Relaxed point defects in InGaO3 (P63/mmc)

Each is one defect in a periodic cell, named by the atoms that it adds and removes. Nearby atoms may have rearranged, and its site needn't be the most stable one. Unless it was free, the lattice is the bulk crystal's, which may come from another functional.

O in place of one In atom (Ga18In17O55, charge -5), loosely relaxed in r2SCAN:
90
Lattice="9.9626 0 0 4.9813 8.6278 0 0 0 12.0453" pbc="T T T"
In 6.603 5.782 0.002
In 8.244 8.597 0.031
In 9.965 5.736 0.073
In 11.685 8.596 0.054
O 8.205 4.844 1.04
O 11.722 4.832 1.044
O 3.352 1.903 1.112
O 6.623 1.917 1.116
O 4.972 4.708 1.085
O 13.139 7.548 1.118
O 6.794 7.571 1.119
O 9.959 7.631 1.089
O 9.928 3.054 1.619
Ga 8.305 4.696 2.929
Ga 11.625 4.692 2.935
O 9.96 0.059 3.006
Ga 6.587 1.849 3.046
Ga 3.374 1.85 3.044
Ga 4.982 4.759 2.993
O 9.967 5.706 3.035
Ga 9.964 7.61 3.041
Ga 6.638 7.653 2.974
Ga 13.287 7.655 2.972
O 11.59 8.587 3.045
Ga 9.967 1.979 3.065
O 3.339 5.712 3.127
O 6.618 5.713 3.082
O 8.336 8.588 3.079
O 1.821 2.815 3.237
O 4.98 2.844 3.156
O 8.134 2.823 3.311
O 8.294 4.797 4.943
O 11.621 4.755 4.949
O 9.982 1.901 4.997
O 4.997 4.757 4.988
O 6.63 7.662 4.965
O 9.974 7.653 5.024
O 13.284 7.682 4.966
O 3.347 1.811 5.059
O 6.588 1.778 5.057
In 8.273 2.857 5.949
In 3.332 5.72 5.947
In 4.982 2.834 6.018
In 1.686 2.858 6.042
In 6.632 5.719 6.008
In 9.964 5.71 5.964
In 4.981 8.602 6.009
In 8.306 8.581 6.155
In 11.621 8.579 6.209
O 9.944 3.821 6.999
O 8.285 6.614 7.016
O 11.657 6.588 7.013
O 1.617 0.933 7.094
O 4.968 0.994 7.131
O 8.359 0.966 7.091
O 3.366 3.814 7.075
O 6.624 3.786 7.071
O 4.971 6.696 7.076
O 11.596 8.51 8.75
O 8.339 8.509 8.786
O 8.356 2.928 8.929
O 11.588 2.924 8.87
O 6.665 5.707 8.934
O 9.967 5.769 8.885
Ga 9.97 3.873 9.008
O 3.303 5.709 8.973
Ga 8.306 6.658 9.022
Ga 11.627 6.657 9.021
Ga 1.661 0.949 9.074
Ga 4.984 0.879 9.116
Ga 8.319 0.962 9.074
O 4.988 2.829 9.12
Ga 3.308 3.792 9.083
Ga 6.669 3.787 9.083
Ga 4.983 6.672 9.065
O 4.986 8.603 9.067
O 2.402 1.249 10.698
O 7.55 1.227 10.694
O 9.982 4.031 10.911
O 4.99 6.462 10.908
O 8.312 6.696 10.94
O 11.608 6.707 10.942
O 4.984 0.815 11.02
O 3.296 3.842 11
O 6.667 3.849 11.002
O 9.961 1.394 11.674
In 4.981 2.816 11.945
In 8.434 2.73 12.008
In 11.484 2.726 12.04
In 3.355 5.775 12.021

O in place of one In atom (Ga18In17O55, charge -4, atomic moments summing to 0.9 μB), loosely relaxed in r2SCAN:
90
Lattice="9.9626 0 0 4.9813 8.6278 0 0 0 12.0453" pbc="T T T"
In 4.976 2.848 0.029
In 3.335 5.765 0.046
In 6.606 5.787 0.046
In 11.721 8.615 0.016
In 9.969 5.763 0.104
In 8.301 8.595 0.072
O 3.348 1.919 1.132
O 6.644 1.911 1.115
O 9.952 2.151 1.148
O 4.961 4.741 1.148
O 8.265 4.772 1.106
O 11.647 4.753 1.1
O 9.992 7.68 1.106
O 6.858 7.536 1.176
O 13.087 7.525 1.171
Ga 6.643 1.895 3.046
Ga 9.964 1.9 3.01
Ga 4.965 4.753 3.046
Ga 8.283 4.77 3.027
Ga 11.618 4.758 3.027
O 9.956 5.739 3.032
Ga 6.638 7.657 3.016
Ga 13.282 7.659 3.017
O 4.979 8.615 3.026
O 3.35 0.001 3.127
O 6.623 0.003 3.124
Ga 3.326 1.899 3.057
O 4.988 2.829 3.111
O 1.687 2.851 3.118
O 8.276 2.858 3.143
O 6.618 5.712 3.14
Ga 9.971 7.662 3.052
O 3.306 5.715 3.163
O 3.302 1.887 5.035
O 6.642 1.875 5.025
O 9.969 1.873 5.01
O 4.964 4.736 4.966
O 8.32 4.784 4.987
O 11.576 4.754 5.004
O 9.969 7.635 5.021
O 6.63 7.679 4.99
O 13.291 7.687 4.997
In 4.972 2.845 6.039
In 8.285 2.862 6.048
In 3.31 5.723 5.971
In 6.628 5.725 5.99
In 1.648 2.849 6.118
In 9.954 5.727 6.083
In 4.984 8.585 6.136
In 8.299 8.602 6.071
In 11.635 8.609 6.091
O 6.575 3.841 7.035
O 4.967 6.594 7.024
O 1.665 0.924 7.136
O 4.987 0.946 7.099
O 8.325 0.97 7.121
O 3.362 3.839 7.059
O 9.918 3.807 7.079
O 8.276 6.676 7.063
O 11.638 6.681 7.066
O 1.768 3.026 8.804
O 8.127 3.005 8.934
O 4.972 8.369 8.904
O 6.667 5.731 8.98
O 9.963 5.732 8.95
O 13.239 5.723 8.987
O 8.346 8.559 8.958
O 11.643 8.595 8.964
Ga 1.595 0.877 9.125
Ga 5 0.899 9.087
Ga 8.425 1.009 9.083
O 4.962 2.845 9.051
Ga 9.896 3.779 9.071
Ga 3.364 3.855 9.091
Ga 6.557 3.859 9.071
Ga 4.965 6.58 9.093
Ga 8.319 6.676 9.065
Ga 11.611 6.698 9.058
O 10.107 1.957 9.633
O 2.051 1.043 10.934
O 8.119 1.064 10.929
O 5.034 0.92 11.025
O 3.306 3.817 11.039
O 9.955 3.987 11.028
O 4.968 6.401 10.96
O 8.328 6.672 11.001
O 11.601 6.691 10.991
O 6.607 3.84 11.053
In 8.339 2.843 12.022
In 11.565 2.782 12.009
